Relaxed crystal structures

CePd3Al6 (P6/mmm), relaxed in PBE:
{"group": "P6/mmm", "cell": {"a": 7.54, "c": 3.532}, "sites": [["Ce", "1a", 0, 0, 0], ["Pd", "3f", 0.5, 0, 0], ["Al", "6m", 0.2058, 0.4116, 0.5]]}

CeNi6Al3 (P6/mmm), relaxed in PBE:
{"group": "P6/mmm", "cell": {"a": 6.704, "c": 3.614}, "sites": [["Ce", "1a", 0, 0, 0], ["Al", "3f", 0.5, 0, 0], ["Ni", "6m", 0.2098, 0.4196, 0.5]]}

CeRh2Al5 (Immm), relaxed in PBE:
{"group": "Immm", "cell": {"a": 7.298, "b": 9.748, "c": 4.055}, "sites": [["Ce", "2a", 0, 0, 0], ["Rh", "4h", 0, 0.2557, 0.5], ["Al", "2b", 0, 0.5, 0.5], ["Al", "8n", 0.1886, 0.3453, 0]]}

CeCu2Al5 (Immm), relaxed in r2SCAN:
{"group": "Immm", "cell": {"a": 7.143, "b": 9.628, "c": 4.003}, "sites": [["Ce", "2a", 0, 0, 0], ["Cu", "4h", 0, 0.2529, 0.5], ["Al", "2b", 0, 0.5, 0.5], ["Al", "8n", 0.1876, 0.3483, 0]]}
